Relaxed structures from a DFT study of interstitial Y in Si (Fd-3m)

They can include metastable forms and reference structures, such as a clean host or a free molecule. Learned potentials proposed many of the starting structures, and made any amorphous part.

A periodic cell (Si256Y, charge +3), relaxed in HSE06:
257
Lattice="-10.8781 10.8781 10.8781 10.8781 -10.8781 10.8781 10.8781 10.8781 -10.8781" pbc="T T T"
Si 8.15 8.15 -5.431
Si 6.79 6.79 -4.071
Si 12.221 6.759 -4.04
Si 9.488 9.488 -4.032
Si 6.759 12.221 -4.04
Si 8.162 5.438 -2.719
Si 13.606 5.416 -2.697
Si 10.885 8.148 -2.692
Si 5.438 8.162 -2.719
Si 8.148 10.885 -2.692
Si 5.416 13.606 -2.697
Si 6.805 4.079 -1.36
Si 4.079 6.805 -1.36
Si 12.232 4.068 -1.349
Si 9.514 6.79 -1.347
Si 6.79 9.514 -1.347
Si 4.068 12.232 -1.349
Si 2.836 2.836 -0.117
Si 10.878 0 0
Si 8.168 2.722 -0.004
Si 13.593 2.714 0.005
Si 10.88 5.435 0.006
Si 5.462 5.461 -0.009
Si 2.723 8.168 -0.004
Si 8.164 8.164 0.004
Si 0 10.878 0
Si 5.435 10.88 0.006
Si 2.714 13.593 0.005
Si 1.499 1.499 1.22
Si 17.629 1.389 1.33
Si 1.389 17.629 1.33
Si 9.523 -1.359 1.361
Si 6.816 1.361 1.358
Si 12.233 1.358 1.361
Si 4.118 4.118 1.376
Si 9.52 4.078 1.362
Si 14.944 4.088 1.355
Si 1.361 6.816 1.358
Si 6.809 6.809 1.365
Si 12.235 6.799 1.362
Si -1.359 9.523 1.361
Si 4.078 9.52 1.362
Si 9.519 9.519 1.364
Si 1.358 12.233 1.361
Si 6.799 12.235 1.362
Si 4.088 14.944 1.355
Si 10.878 -2.719 2.719
Y 0 0 2.719
Si 2.852 -0.001 2.719
Si 8.168 0 2.719
Si 13.587 0 2.719
Si 18.904 0 2.719
Si 5.467 2.73 2.712
Si 10.878 2.718 2.719
Si 16.289 2.73 2.726
Si 0 2.852 2.719
Si 8.164 5.442 2.717
Si 13.591 5.442 2.722
Si 2.73 5.467 2.712
Si 0 8.168 2.719
Si 5.442 8.164 2.717
Si 10.878 8.159 2.719
Si -2.719 10.878 2.719
Si 2.718 10.878 2.719
Si 8.159 10.878 2.719
Si 0 13.587 2.719
Si 5.442 13.591 2.722
Si 2.73 16.289 2.726
Si 0 18.904 2.719
Si 6.816 -1.362 4.08
Si 12.233 -1.359 4.078
Si 17.629 -1.39 4.109
Si 4.126 1.389 4.109
Si 9.523 1.358 4.078
Si 14.939 1.361 4.08
Si 1.389 4.126 4.109
Si 6.811 4.088 4.083
Si 12.235 4.078 4.076
Si -1.362 6.816 4.08
Si 4.088 6.811 4.083
Si 9.521 6.799 4.077
Si 1.358 9.523 4.078
Si 6.799 9.521 4.077
Si -1.359 12.233 4.078
Si 4.078 12.235 4.076
Si 1.361 14.939 4.08
Si -1.39 17.629 4.109
Si 1.499 -1.5 4.219
Si -1.5 1.499 4.219
Si 8.168 -2.723 5.442
Si 13.593 -2.715 5.434
Si 5.467 -0.008 5.449
Si 10.878 -0.001 5.438
Si 16.289 0.007 5.449
Si 2.727 2.727 5.447
Si 8.162 2.714 5.433
Si 13.588 2.723 5.442
Si 5.439 5.439 5.435
Si 10.875 5.435 5.432
Si -0.008 5.467 5.449
Si -2.723 8.168 5.442
Si 2.714 8.162 5.433
Si 8.155 8.155 5.429
Si 0 10.878 5.438
Si 5.435 10.875 5.432
Si -2.715 13.593 5.433
Si 2.722 13.588 5.442
Si 0.007 16.289 5.449
Si 2.836 -2.837 5.556
Si 0 0 5.572
Si -2.837 2.836 5.556
Si 6.805 -4.08 6.798
Si 12.232 -4.069 6.788
Si 9.52 -1.357 6.798
Si 14.944 -1.364 6.807
Si 4.119 -1.344 6.838
Si 1.389 1.389 6.846
Si 6.811 1.364 6.807
Si 12.235 1.356 6.798
Si -1.344 4.119 6.838
Si 4.087 4.087 6.807
Si 9.523 4.068 6.788
Si 14.951 4.079 6.798
Si -4.08 6.805 6.798
Si 1.364 6.811 6.807
Si 6.799 6.799 6.792
Si 12.242 6.79 6.786
Si -1.357 9.52 6.798
Si 4.068 9.523 6.788
Si 9.517 9.517 6.781
Si -4.069 12.232 6.788
Si 1.356 12.235 6.798
Si 6.79 12.242 6.786
Si -1.364 14.944 6.807
Si 4.079 14.951 6.798
Si 13.606 -5.417 8.136
Si 8.149 5.416 8.135
Si 5.416 8.149 8.135
Si 10.871 8.148 8.13
Si 8.148 10.871 8.13
Si -5.417 13.606 8.136
Si 8.162 -5.439 8.158
Si 5.462 -2.729 8.181
Si 10.88 -2.714 8.155
Si 2.73 -0.007 8.186
Si 8.165 -0.003 8.162
Si 13.591 0.002 8.162
Si -0.008 2.73 8.186
Si 5.439 2.715 8.159
Si 10.875 2.713 8.155
Si 2.715 5.439 8.159
Si 13.593 5.438 8.158
Si -2.729 5.462 8.181
Si -5.439 8.162 8.158
Si -0.003 8.165 8.162
Si -2.714 10.88 8.155
Si 2.713 10.875 8.155
Si 0.002 13.591 8.162
Si 5.438 13.593 8.158
Si 6.79 -6.791 9.51
Si 12.221 -6.76 9.479
Si 4.079 -4.08 9.524
Si 9.514 -4.067 9.509
Si 1.361 -1.362 9.536
Si 6.809 -1.355 9.529
Si 12.235 -1.358 9.519
Si -1.362 1.361 9.536
Si 4.088 1.364 9.531
Si 9.521 1.357 9.519
Si -4.08 4.079 9.524
Si 1.364 4.088 9.531
Si 6.799 4.072 9.518
Si 12.242 4.066 9.509
Si -6.791 6.79 9.51
Si -1.355 6.809 9.529
Si 4.072 6.799 9.518
Si 9.534 6.759 9.478
Si -4.067 9.514 9.509
Si 1.357 9.521 9.519
Si 6.759 9.534 9.478
Si -6.76 12.221 9.479
Si -1.358 12.235 9.519
Si 4.066 12.242 9.509
Si 8.041 8.041 10.761
Si 8.15 -8.151 10.87
Si 5.438 -5.439 10.882
Si 10.885 -5.412 10.868
Si 2.722 -2.723 10.887
Si 8.164 -2.716 10.883
Si 0 0 10.888
Si 5.442 -0.003 10.884
Si -2.723 2.722 10.887
Si 2.714 2.714 10.882
Si 8.155 2.71 10.875
Si -5.439 5.438 10.882
Si -0.003 5.442 10.884
Si 5.416 5.416 10.869
Si 10.871 5.411 10.867
Si -8.151 8.15 10.87
Si -2.716 8.164 10.883
Si 2.71 8.155 10.875
Si -5.412 10.885 10.868
Si 5.411 10.871 10.867
Si 9.378 9.378 12.098
Si 9.488 -6.752 12.208
Si 6.79 -4.067 12.233
Si 4.078 -1.357 12.24
Si 1.358 1.358 12.242
Si 6.799 1.357 12.241
Si -1.357 4.078 12.24
Si 4.068 4.068 12.243
Si 9.517 4.061 12.236
Si -4.067 6.79 12.233
Si 1.357 6.799 12.241
Si -6.752 9.488 12.208
Si 4.061 9.517 12.236
Si 6.759 6.759 12.254
Si 8.148 -5.412 13.605
Si 5.435 -2.714 13.6
Si 2.718 0 13.597
Si 0 2.718 13.597
Si 5.435 2.713 13.595
Si -2.714 5.435 13.6
Si 2.713 5.435 13.595
Si 8.148 5.411 13.59
Si -5.412 8.148 13.605
Si 5.411 8.148 13.59
Si 6.759 -6.76 14.941
Si -6.76 6.759 14.941
Si 4.068 -4.069 14.952
Si 1.358 -1.359 14.952
Si 6.799 -1.358 14.954
Si -1.359 1.358 14.953
Si 4.078 1.356 14.955
Si -4.069 4.068 14.952
Si 1.356 4.078 14.955
Si 6.79 4.066 14.961
Si -1.358 6.799 14.954
Si 4.066 6.79 14.961
Si 5.416 -5.417 16.326
Si 2.714 -2.715 16.313
Si 0 0 16.307
Si 5.442 0.002 16.311
Si -2.715 2.714 16.313
Si 2.722 2.722 16.308
Si -5.417 5.416 16.326
Si 0.002 5.442 16.311
Si 5.438 5.438 16.313
Si 4.088 -1.364 17.664
Si 1.361 1.361 17.659
Si -1.364 4.088 17.664
Si 4.079 4.079 17.67
Si 2.73 0.007 19.009
Si 0.007 2.73 19.009
Si 1.389 -1.39 20.349
Si -1.39 1.389 20.349
Si -0.001 -0.001 21.623

A periodic cell (Si256Y, charge +2, net moment 1 μB), relaxed in HSE06:
257
Lattice="-10.8781 10.8781 10.8781 10.8781 -10.8781 10.8781 10.8781 10.8781 -10.8781" pbc="T T T"
Si 8.153 8.153 -5.434
Si 10.869 10.869 -5.345
Si 9.515 4.07 -4.072
Si 6.793 6.793 -4.073
Si 12.223 6.761 -4.041
Si 9.494 9.494 -4.042
Si 6.76 12.223 -4.041
Si 10.88 2.715 -2.716
Si 8.161 5.438 -2.719
Si 13.605 5.417 -2.697
Si 5.438 8.161 -2.719
Si 10.882 8.151 -2.697
Si 2.715 10.88 -2.717
Si 8.151 10.883 -2.697
Si 5.417 13.605 -2.697
Si 9.52 1.358 -1.359
Si 6.803 4.079 -1.359
Si 4.079 6.804 -1.36
Si 9.515 6.791 -1.35
Si 1.358 9.521 -1.359
Si 6.791 9.515 -1.35
Si 12.234 4.068 -1.348
Si 4.067 12.235 -1.348
Si 2.817 2.817 -0.098
Si 10.878 0.002 0.001
Si 8.165 2.722 -0.002
Si 13.596 2.714 0.006
Si 10.88 5.436 0.005
Si 5.457 5.458 -0.006
Si 2.722 8.166 -0.002
Si 8.162 8.163 0.003
Si 0.001 10.879 0.001
Si 5.436 10.88 0.005
Si 2.713 13.596 0.006
Si 1.483 1.485 1.235
Si 17.647 1.378 1.342
Si 1.377 17.647 1.342
Si 9.522 -1.358 1.361
Si 14.945 -1.36 1.358
Si 6.811 1.361 1.359
Si 12.235 1.358 1.362
Si 4.112 4.112 1.374
Si 9.52 4.079 1.362
Si 14.949 4.086 1.356
Si 1.36 6.812 1.359
Si 6.807 6.808 1.364
Si 12.236 6.799 1.361
Si -1.358 9.522 1.361
Si 4.079 9.521 1.362
Si 9.519 9.519 1.363
Si 1.357 12.235 1.362
Si 6.799 12.236 1.361
Si 4.085 14.95 1.356
Si 10.878 -2.718 2.718
Y 0.012 0.014 2.706
Si 2.874 -0.02 2.739
Si 8.166 0 2.72
Si 13.591 -0.001 2.72
Si 18.942 -0.009 2.728
Si 5.464 2.731 2.716
Si 10.878 2.718 2.718
Si 16.297 2.726 2.723
Si -0.02 2.877 2.74
Si 8.165 5.444 2.718
Si 13.593 5.441 2.72
Si 2.731 5.465 2.716
Si 0 8.166 2.72
Si 5.444 8.166 2.718
Si 10.879 8.16 2.719
Si -2.718 10.879 2.718
Si 2.718 10.879 2.718
Si 8.16 10.879 2.719
Si -0.001 13.591 2.72
Si 5.441 13.594 2.72
Si 2.725 16.298 2.723
Si -0.009 18.943 2.728
Si 9.52 -4.077 4.075
Si 6.811 -1.361 4.08
Si 12.235 -1.359 4.079
Si 17.64 -1.384 4.103
Si 4.128 1.389 4.111
Si 9.522 1.359 4.077
Si 14.945 1.361 4.08
Si 1.388 4.13 4.112
Si 6.812 4.089 4.082
Si 12.237 4.077 4.074
Si -1.361 6.811 4.08
Si 4.088 6.813 4.082
Si 9.522 6.801 4.077
Si 1.359 9.522 4.077
Si 6.801 9.522 4.077
Si -1.36 12.235 4.079
Si 4.077 12.237 4.074
Si 1.361 14.945 4.08
Si -1.384 17.64 4.103
Si 1.529 -1.481 4.201
Si -1.481 1.531 4.2
Si 8.165 -2.721 5.441
Si 13.595 -2.715 5.435
Si 10.878 0.001 5.437
Si 16.294 0.005 5.447
Si 2.726 2.726 5.445
Si 8.162 2.715 5.434
Si 13.591 2.722 5.441
Si 5.439 5.44 5.435
Si 10.877 5.433 5.43
Si -2.722 8.166 5.441
Si 2.714 8.163 5.435
Si 8.157 8.157 5.432
Si 0.001 10.879 5.438
Si 5.433 10.877 5.43
Si -2.716 13.595 5.435
Si 2.722 13.591 5.441
Si 0.004 16.295 5.447
Si 2.828 -2.829 5.549
Si 5.466 -0.002 5.452
Si -2.83 2.828 5.549
Si -0.002 5.467 5.453
Si 6.804 -4.079 6.799
Si 12.234 -4.07 6.79
Si 9.52 -1.356 6.797
Si 14.948 -1.363 6.806
Si 4.116 -1.345 6.835
Si 1.377 1.378 6.829
Si 6.814 1.363 6.81
Si 12.236 1.358 6.798
Si -1.345 4.117 6.835
Si 4.085 4.085 6.805
Si 9.523 4.069 6.788
Si 14.952 4.08 6.798
Si -4.08 6.805 6.799
Si 1.363 6.815 6.811
Si 6.799 6.799 6.793
Si 12.241 6.787 6.783
Si -1.356 9.521 6.797
Si 4.069 9.524 6.788
Si 9.517 9.518 6.786
Si -4.071 12.234 6.79
Si 1.358 12.237 6.798
Si 6.787 12.241 6.783
Si 4.079 14.952 6.799
Si 13.604 -5.42 8.14
Si 8.152 5.418 8.137
Si 10.876 8.145 8.131
Si 5.418 8.152 8.137
Si 8.145 10.876 8.131
Si -5.421 13.604 8.14
Si 8.162 -5.438 8.158
Si 5.46 -2.726 8.179
Si 10.88 -2.712 8.154
Si 2.725 -0.004 8.178
Si 8.167 -0.001 8.164
Si -0.004 2.726 8.178
Si 5.44 2.717 8.159
Si 10.877 2.716 8.156
Si 2.716 5.441 8.159
Si 13.594 5.439 8.157
Si -2.727 5.461 8.179
Si -5.439 8.163 8.158
Si -0.001 8.168 8.165
Si -2.713 10.88 8.154
Si 2.715 10.878 8.156
Si 5.439 13.595 8.157
Si 6.793 -6.793 9.513
Si 12.223 -6.765 9.485
Si 4.079 -4.079 9.524
Si 9.515 -4.065 9.509
Si 1.361 -1.36 9.531
Si 6.809 -1.354 9.528
Si -1.361 1.361 9.531
Si 4.085 1.363 9.526
Si 9.523 1.359 9.521
Si -4.079 4.08 9.524
Si 1.363 4.086 9.526
Si 6.799 4.074 9.518
Si 12.241 4.071 9.512
Si -6.793 6.793 9.513
Si -1.355 6.81 9.528
Si 4.074 6.799 9.518
Si 9.533 6.763 9.481
Si -4.066 9.515 9.509
Si 1.359 9.524 9.521
Si 6.763 9.533 9.481
Si 12.266 9.486 9.468
Si -6.766 12.223 9.485
Si 4.071 12.241 9.512
Si 9.486 12.267 9.468
Si 10.858 10.858 10.721
Si 8.048 8.049 10.77
Si 8.153 -8.152 10.872
Si 5.439 -5.438 10.881
Si 10.881 -5.413 10.866
Si 2.722 -2.721 10.885
Si 8.163 -2.715 10.883
Si -0.001 -0.001 10.885
Si 5.441 0 10.882
Si -2.722 2.722 10.885
Si 2.713 2.714 10.88
Si 8.156 2.713 10.876
Si -5.438 5.439 10.881
Si -0.001 5.442 10.882
Si 5.417 5.417 10.871
Si 10.874 5.419 10.872
Si -8.153 8.153 10.872
Si -2.716 8.163 10.883
Si 2.713 8.157 10.876
Si -5.414 10.881 10.867
Si 5.419 10.874 10.872
Si 9.397 9.398 12.067
Si 9.486 -6.748 12.209
Si 6.787 -4.063 12.235
Si 4.077 -1.355 12.239
Si 1.357 1.358 12.24
Si 6.799 1.359 12.24
Si -1.355 4.077 12.239
Si 4.067 4.068 12.241
Si 9.517 4.067 12.236
Si -4.064 6.787 12.235
Si 1.358 6.8 12.24
Si -6.75 9.486 12.209
Si 6.76 6.76 12.252
Si 8.145 -5.411 13.6
Si 5.433 -2.71 13.599
Si 2.718 0.002 13.597
Si 0.001 2.718 13.597
Si 5.436 2.715 13.596
Si -2.711 5.433 13.599
Si 2.714 5.436 13.596
Si 8.151 5.417 13.593
Si -5.412 8.145 13.6
Si 5.416 8.151 13.593
Si 6.763 -6.762 14.943
Si -6.762 6.763 14.943
Si 4.069 -4.068 14.952
Si 1.359 -1.358 14.953
Si 6.801 -1.357 14.954
Si -1.358 1.359 14.953
Si 4.079 1.358 14.955
Si -4.069 4.069 14.952
Si 1.358 4.079 14.955
Si 6.791 4.07 14.961
Si 4.069 6.791 14.961
Si 5.418 -5.418 16.324
Si 2.714 -2.715 16.313
Si 0 0 16.309
Si 5.444 0.002 16.31
Si -2.715 2.715 16.313
Si 2.721 2.722 16.31
Si -5.418 5.418 16.324
Si 0.002 5.444 16.31
Si 5.438 5.439 16.315
Si 4.088 -1.363 17.663
Si 1.36 1.361 17.664
Si -1.363 4.089 17.663
Si 4.079 4.079 17.672
Si 2.731 0.003 19.011
Si 0.003 2.732 19.011

A periodic cell (Si256Y, charge +1), relaxed in r2SCAN:
257
Lattice="-10.8885 10.8885 10.8885 10.8885 -10.8885 10.8885 10.8885 10.8885 -10.8885" pbc="T T T"
Si 10.901 8.164 -8.164
Si 8.232 10.907 -8.148
Si 6.913 9.334 -6.698
Si 5.462 10.907 -5.378
Si 8.268 8.068 -5.341
Si 6.79 6.772 -4.051
Si 12.253 6.806 -4.083
Si 4.074 9.519 -4.069
Si 6.825 12.27 -4.054
Si 9.565 9.542 -4.045
Si 4.097 15.01 -4.045
Si 2.723 5.443 -2.721
Si 8.17 5.426 -2.703
Si 13.611 5.445 -2.723
Si 5.445 8.164 -2.709
Si 10.91 8.162 -2.7
Si 2.719 10.89 -2.709
Si 8.173 10.887 -2.702
Si 5.442 13.617 -2.703
Si 2.717 16.355 -2.7
Si 4.082 1.355 -1.356
Si 1.365 4.083 -1.361
Si 6.799 4.073 -1.351
Si 12.245 4.088 -1.364
Si 4.08 6.802 -1.357
Si 9.526 6.806 -1.356
Si 1.357 9.525 -1.357
Si 6.805 9.527 -1.353
Si 4.082 12.25 -1.353
Si 1.361 14.971 -1.356
Si 0.013 0.002 -0.002
Si 5.443 -0.002 0.003
Si 2.726 2.723 -0.001
Si 8.161 2.72 0.005
Si 13.603 2.725 -0.006
Si 5.442 5.444 0.002
Si 10.886 5.445 0.002
Si 0.021 5.466 -0.004
Si 2.728 8.174 0.001
Si 8.166 8.166 0.004
Si -0.001 10.887 0.002
Si 5.445 10.891 0.004
Si 2.72 13.612 0.004
Si 8.163 13.608 0.003
Si 0 16.331 0.002
Si 17.802 1.47 1.17
Si 12.195 1.396 1.333
Si 4.083 -1.358 1.365
Si 9.517 -1.361 1.361
Si 1.369 1.362 1.361
Si 6.801 1.359 1.362
Si -1.324 4.121 1.375
Si 4.083 4.084 1.363
Si 9.508 4.099 1.359
Si 14.962 4.098 1.353
Si 1.373 6.818 1.364
Si 6.798 6.81 1.361
Si 12.245 6.81 1.359
Si -1.362 9.528 1.363
Si 4.086 9.531 1.362
Si 9.527 9.529 1.362
Si 1.365 12.243 1.361
Si 6.804 12.25 1.363
Si -1.347 14.953 1.359
Si 4.084 14.972 1.362
Si 1.364 17.69 1.359
Si -1.347 20.407 1.353
Si 5.443 -2.72 2.72
Si 2.726 0.002 2.725
Si 8.16 0.001 2.723
Y 16.298 -0.034 2.689
Si 0.019 2.729 2.721
Si 5.443 2.721 2.721
Si 10.86 2.739 2.72
Si 16.35 2.788 2.741
Si 2.726 5.448 2.721
Si -2.716 5.464 2.721
Si 8.154 5.453 2.722
Si 13.607 5.458 2.724
Si 0.003 8.171 2.721
Si 5.441 8.169 2.722
Si 10.887 8.169 2.721
Si 2.724 10.886 2.722
Si 8.164 10.887 2.722
Si 0.008 13.599 2.722
Si 5.441 13.609 2.722
Si -2.706 16.306 2.72
Si 2.723 16.332 2.721
Si 13.426 0.04 2.762
Si 4.082 -4.079 4.077
Si 1.369 -1.361 4.084
Si 6.802 -1.36 4.081
Si 12.196 -1.389 4.117
Si -1.332 1.382 4.104
Si 4.085 1.361 4.084
Si 9.519 1.362 4.084
Si -4.063 4.113 4.104
Si 1.368 4.091 4.086
Si 6.803 4.08 4.079
Si 12.215 4.115 4.07
Si -1.354 6.813 4.086
Si 4.084 6.806 4.082
Si 9.517 6.815 4.078
Si -4.084 9.53 4.084
Si 1.361 9.53 4.082
Si 6.802 9.528 4.081
Si -1.365 12.248 4.079
Si 4.083 12.247 4.081
Si 9.523 12.245 4.082
Si -4.084 14.965 4.084
Si 1.37 14.962 4.078
Si 6.8 14.969 4.082
Si -1.33 17.66 4.07
Si 14.777 1.468 4.191
Si 2.726 -2.723 5.446
Si 8.161 -2.718 5.442
Si 13.603 -2.729 5.447
Si 5.443 -0.002 5.443
Si -2.718 2.728 5.449
Si 2.724 2.72 5.442
Si 8.161 2.722 5.444
Si 0.001 5.446 5.444
Si 5.443 5.439 5.437
Si 10.869 5.463 5.449
Si -2.725 8.169 5.442
Si 2.721 8.166 5.44
Si 8.163 8.171 5.44
Si -0.006 10.888 5.437
Si 5.444 10.889 5.439
Si -2.723 13.606 5.444
Si 2.726 13.608 5.44
Si 0.018 16.314 5.449
Si 0.019 -0.001 5.451
Si 10.861 -0.002 5.461
Si 13.511 2.824 5.547
Si -5.447 5.464 5.451
Si -5.447 16.306 5.46
Si 6.799 -4.074 6.796
Si 12.246 -4.086 6.81
Si 4.083 -1.36 6.806
Si 9.508 -1.364 6.821
Si 12.215 1.347 6.837
Si 1.368 1.364 6.813
Si 6.803 1.357 6.803
Si -1.356 4.089 6.811
Si 4.087 4.075 6.798
Si 9.522 4.083 6.805
Si -4.081 6.813 6.813
Si 1.361 6.807 6.802
Si 6.808 6.796 6.792
Si 12.249 6.81 6.805
Si -6.805 9.528 6.806
Si -1.37 9.532 6.798
Si 4.082 9.527 6.797
Si 9.542 9.525 6.788
Si -4.089 12.248 6.803
Si 1.351 12.253 6.792
Si 6.805 12.25 6.798
Si -6.809 14.954 6.82
Si -1.362 14.967 6.805
Si 4.08 14.986 6.788
Si 8.17 -5.425 8.149
Si 5.444 8.154 8.144
Si 2.708 10.889 8.144
Si 8.182 10.887 8.14
Si 5.441 13.627 8.14
Si 5.442 -2.72 8.166
Si 10.886 -2.72 8.167
Si 2.725 -0.001 8.17
Si 8.154 -0.001 8.175
Si 0.001 2.722 8.168
Si 5.443 2.714 8.161
Si 10.869 2.726 8.185
Si -2.724 5.446 8.168
Si 2.717 5.429 8.151
Si 8.163 5.444 8.167
Si -5.446 8.171 8.17
Si -0.017 8.162 8.151
Si 10.889 8.168 8.165
Si -8.165 10.887 8.166
Si -2.731 10.888 8.161
Si -5.446 13.599 8.175
Si -0.001 13.608 8.167
Si 6.79 -6.773 9.494
Si 4.08 -4.079 9.525
Si 9.527 -4.078 9.528
Si 1.373 -1.359 9.541
Si 6.798 -1.361 9.532
Si -1.355 1.364 9.536
Si 4.084 1.359 9.529
Si 9.517 1.355 9.537
Si -4.081 4.09 9.535
Si 1.361 4.08 9.529
Si 6.808 4.069 9.518
Si -6.804 6.818 9.541
Si -1.366 6.806 9.529
Si 4.097 6.776 9.498
Si 9.531 6.802 9.525
Si -9.524 9.525 9.525
Si -4.086 9.529 9.529
Si 1.33 9.543 9.498
Si 6.839 9.5 9.476
Si -1.377 12.253 9.518
Si 4.055 12.284 9.476
Si 5.483 10.928 10.709
Si 8.268 -8.064 10.79
Si 2.629 8.075 10.798
Si 5.445 -5.431 10.887
Si 2.728 -2.721 10.896
Si 8.167 -2.718 10.888
Si 0.003 -0.001 10.893
Si 5.441 -0.001 10.892
Si 2.721 2.717 10.888
Si 8.163 2.717 10.894
Si -5.446 5.448 10.893
Si -0.017 5.428 10.885
Si 5.444 5.421 10.876
Si -8.166 8.173 10.896
Si -2.728 8.166 10.888
Si 8.168 8.16 10.882
Si -0.024 10.889 10.875
Si 3.957 9.404 12.127
Si 6.805 -4.075 12.249
Si 4.082 4.074 12.25
Si 6.839 6.752 12.222
Si 4.086 -1.36 12.254
Si 1.361 1.359 12.252
Si 6.802 1.358 12.251
Si -1.37 4.075 12.254
Si -4.086 6.806 12.252
Si 1.33 6.775 12.265
Si 5.446 -2.718 13.613
Si 2.724 -0.001 13.609
Si 8.164 -0.001 13.609
Si -0.006 2.714 13.61
Si 5.444 2.717 13.612
Si -2.731 5.439 13.61
Si 2.708 5.421 13.612
Si -0.024 8.153 13.612
Si 5.484 7.984 13.65
Si 4.082 -4.075 14.972
Si 1.365 -1.361 14.966
Si 4.083 1.358 14.97
Si 1.35 4.069 14.975
Si -1.377 6.796 14.975
Si 4.055 6.753 15.006
Si 2.72 -2.718 16.334
Si 0.007 -0.001 16.322
Si 5.442 -0.001 16.331
Si -2.723 2.722 16.328
Si 2.726 2.717 16.331
Si -0.001 5.444 16.33
Si -5.446 5.452 16.322
Si 1.369 1.355 17.684
Si -1.362 4.083 17.689
Si 0.018 2.727 19.037
Si -1.33 1.347 20.383
